Relaxed point defects in PtGe2 (Pnnm)

Each is one defect in a periodic cell, named by the atoms that it adds and removes. Nearby atoms may have rearranged, and its site needn't be the most stable one. Unless it was free, the lattice is the bulk crystal's, which may come from another functional.

One Pt vacancy (Ge32Pt15), relaxed in r2SCAN:
47
Lattice="-5.7629 -6.2266 5.9234 5.7629 -6.2266 5.9234 5.7629 6.2266 5.9234" pbc="T T T"
Ge -0.946 -2.303 2.919
Pt 0 0 2.92
Pt -2.85 -3.095 4.425
Pt 2.871 -3.122 4.442
Ge 1.885 -0.789 4.412
Ge 3.843 0.773 4.417
Pt 0 -6.227 5.923
Ge 0.972 -3.911 5.923
Ge -0.966 -2.326 5.923
Ge 4.733 -2.302 5.923
Pt 0 0 5.923
Pt 5.763 0 5.923
Ge 4.752 3.736 5.923
Ge -3.954 -6.974 7.224
Ge 3.954 -5.479 7.224
Ge 1.931 -6.994 7.397
Ge -1.931 -5.459 7.397
Pt -2.85 -3.095 7.422
Pt 2.871 -3.122 7.405
Ge 1.885 -0.789 7.434
Ge 3.843 0.773 7.43
Ge 6.709 -3.923 8.842
Ge -0.976 -8.543 8.886
Pt 0 -6.227 8.871
Ge 0.976 -3.91 8.886
Ge -0.946 -2.303 8.928
Ge 4.787 -2.316 8.885
Pt 0 0 8.927
Pt 5.763 0 8.899
Ge 6.739 2.316 8.885
Ge 1.92 -7 10.34
Ge 3.878 -5.437 10.336
Pt 8.613 -3.132 10.348
Pt 2.892 -3.105 10.365
Ge 7.694 -0.767 10.373
Ge 3.832 0.767 10.373
Ge 1.809 -0.747 10.546
Ge 9.717 0.747 10.546
Ge 1.011 -9.962 11.847
Ge 1.03 -3.925 11.847
Ge 6.729 -3.9 11.847
Ge 4.791 -2.316 11.847
Pt 2.892 -3.105 13.328
Pt 8.613 -3.132 13.346
Ge 1.92 -7 13.353
Ge 3.878 -5.437 13.358
Ge 6.709 -3.923 14.851

One Ge vacancy (Ge31Pt16), relaxed in r2SCAN:
47
Lattice="-5.7629 -6.2266 5.9234 5.7629 -6.2266 5.9234 5.7629 6.2266 5.9234" pbc="T T T"
Ge -0.965 -2.319 2.973
Pt -2.82 -3.087 4.45
Pt 2.869 -3.125 4.397
Ge 1.894 -0.776 4.403
Ge 3.829 0.801 4.393
Ge 0.992 -3.915 5.923
Ge -0.926 -2.334 5.923
Ge 4.505 -2.085 5.923
Pt 0.034 -0.003 5.923
Pt 5.739 0.026 5.923
Ge 4.755 3.817 5.923
Pt 5.683 6.108 5.923
Ge -3.836 -7.018 7.371
Ge 1.894 -7.028 7.423
Ge 3.824 -5.458 7.402
Ge -1.914 -5.411 7.368
Pt -2.82 -3.087 7.397
Pt 2.869 -3.125 7.45
Ge 1.894 -0.776 7.444
Ge 3.829 0.801 7.454
Ge 6.754 -3.896 8.706
Pt 5.764 -6.215 8.799
Ge -0.947 -8.565 8.87
Pt -0.01 -6.233 8.887
Ge 0.963 -3.922 8.898
Ge -0.965 -2.319 8.874
Ge 4.816 -2.339 8.9
Pt 5.753 -0.006 8.883
Ge 6.726 2.305 8.872
Pt 8.617 -3.118 10.342
Ge 7.657 -0.801 10.347
Ge 1.897 -7.052 10.384
Ge 3.868 -5.467 10.369
Pt 2.898 -3.125 10.379
Ge 1.927 -0.791 10.399
Ge 3.849 0.816 10.402
Ge 9.587 0.769 10.369
Ge 0.991 -3.909 11.847
Ge 6.741 -3.913 11.847
Ge 4.811 -2.337 11.847
Pt 5.777 -0.011 11.847
Ge 1.897 -7.052 13.309
Ge 3.868 -5.467 13.324
Pt 2.898 -3.125 13.314
Pt 8.617 -3.118 13.351
Pt 5.764 -6.215 14.894
Ge 6.754 -3.896 14.988
